Relaxed surfaces of V6AuAl (Pm-3)

Miller indices refer to the conventional cell with roughly a = 4.8 Å. A slab's termination, or an adsorbate's site, needn't be the most stable one. Unless it was free, the lattice is the bulk crystal's, which may come from another functional.

A (100) slab (2 Al, 2 Au and 12 V atoms, net moment 0.5 μB), relaxed in r2SCAN with the first 8 atoms held:
16
Lattice="4.8502 0 0 -0.049 4.8499 0 0 0 23.0688" pbc="T T F"
Au -0.035 4.831 6.005
V 2.435 1.236 6.178
V 2.384 3.685 6.254
V 4.797 2.381 7.241
V 3.603 0.007 8.479
Al 2.376 2.4 8.487
V 1.149 4.793 8.495
V 4.821 2.38 9.689
V 2.372 1.182 10.857
V 2.344 3.585 10.935
Au 4.758 4.803 10.895
V 4.739 2.374 12.197
V 1.076 4.748 13.302
V 3.541 4.791 13.28
Al 2.334 2.344 13.389
V 4.78 2.333 14.522

A (100) slab (2 Al, 2 Au and 12 V atoms, net moment 0.5 μB), relaxed in r2SCAN with the first 8 atoms held:
16
Lattice="4.8502 0 0 -0.049 4.8499 0 0 0 23.0688" pbc="T T F"
V 4.769 2.339 6.073
Al 2.325 2.344 7.189
V 1.075 4.75 7.261
V 3.536 4.788 7.282
V 4.732 2.371 8.435
V 2.331 3.577 9.625
V 2.372 1.173 9.689
Au 4.752 4.8 9.657
V 4.812 2.38 10.884
Al 2.377 2.39 12.021
V 1.17 4.781 12.077
V 3.516 4.845 12.098
V 4.796 2.373 13.314
V 2.374 3.677 14.277
V 2.423 1.243 14.365
Au -0.045 4.825 14.553

A (100) slab with O added as an adsorbate (4 Al, 4 Au, 1 O and 24 V atoms, net moment 2.6 μB), relaxed in r2SCAN with the first 16 atoms held:
33
Lattice="4.8011 4.8499 0 -4.8992 4.8499 0 0 0 23.0688" pbc="T T F"
Au -0.035 4.831 6.005
Au -0.084 9.681 6.005
V -2.464 6.086 6.178
V 2.386 6.086 6.178
V -2.466 3.685 6.254
V 2.384 3.685 6.254
V -0.053 2.381 7.241
V -0.102 7.231 7.241
Al 2.376 2.4 8.487
V -3.701 4.793 8.495
V 1.149 4.793 8.495
V -1.296 4.857 8.479
V 3.554 4.857 8.479
Al 2.327 7.25 8.487
V -0.029 2.38 9.689
V -0.078 7.23 9.689
V -2.524 6.017 10.845
V 2.334 6.028 10.84
V 2.34 3.574 10.943
Au -0.102 4.799 10.884
Au -0.141 9.649 10.92
V -2.505 3.562 10.954
V -0.06 2.372 12.21
V -0.113 7.211 12.203
V -3.59 4.751 13.225
V 3.451 4.756 13.231
V 0.992 4.747 13.275
V -1.153 4.79 13.353
Al -2.53 7.184 13.379
Al 2.316 7.192 13.394
V -0.059 1.879 14.52
V -0.128 7.638 14.516
O -0.127 9.609 14.732

A (100) slab (4 Al, 4 Au and 24 V atoms, net moment 1.8 μB), relaxed in r2SCAN with the first 16 atoms held:
32
Lattice="4.8011 4.8499 0 -4.8992 4.8499 0 0 0 23.0688" pbc="T T F"
Au -0.035 4.831 6.005
Au -0.084 9.681 6.005
V -2.464 6.086 6.178
V 2.386 6.086 6.178
V -2.466 3.685 6.254
V 2.384 3.685 6.254
V -0.053 2.381 7.241
V -0.102 7.231 7.241
Al 2.376 2.4 8.487
V -3.701 4.793 8.495
V 1.149 4.793 8.495
V -1.296 4.857 8.479
V 3.554 4.857 8.479
Al 2.327 7.25 8.487
V -0.029 2.38 9.689
V -0.078 7.23 9.689
V 2.327 3.582 10.945
Au -0.105 4.801 10.884
V -2.518 6.037 10.868
V 2.319 6.038 10.871
Au -0.136 9.656 10.878
V -2.498 3.568 10.958
V -0.061 2.384 12.235
V -0.13 7.203 12.218
V -3.614 4.766 13.174
V 3.485 4.767 13.151
V -1.232 4.798 13.317
V 1.019 4.773 13.269
Al -2.536 7.199 13.426
Al 2.316 7.207 13.441
V -0.054 1.616 14.542
V -0.132 7.866 14.546
